Relaxed crystal structures

CaYAlO4 (R3m), relaxed in r2SCAN:
{"group": "R3m", "cell": {"a": 3.523, "c": 25.997}, "sites": [["Ca", "3a", 0, 0, 0], ["Y", "3a", 0, 0, 0.2041], ["Al", "3a", 0, 0, 0.4312], ["O", "3a", 0, 0, 0.0994], ["O", "3a", 0, 0, 0.3623], ["O", "3a", 0, 0, 0.4999], ["O", "3a", 0, 0, 0.9136]]}

CaScGaO4 (R3m), relaxed in r2SCAN:
{"group": "R3m", "cell": {"a": 3.394, "c": 26.517}, "sites": [["Ca", "3a", 0, 0, 0], ["Sc", "3a", 0, 0, 0.2096], ["Ga", "3a", 0, 0, 0.4378], ["O", "3a", 0, 0, 0.1071], ["O", "3a", 0, 0, 0.3661], ["O", "3a", 0, 0, 0.5101], ["O", "3a", 0, 0, 0.9158]]}
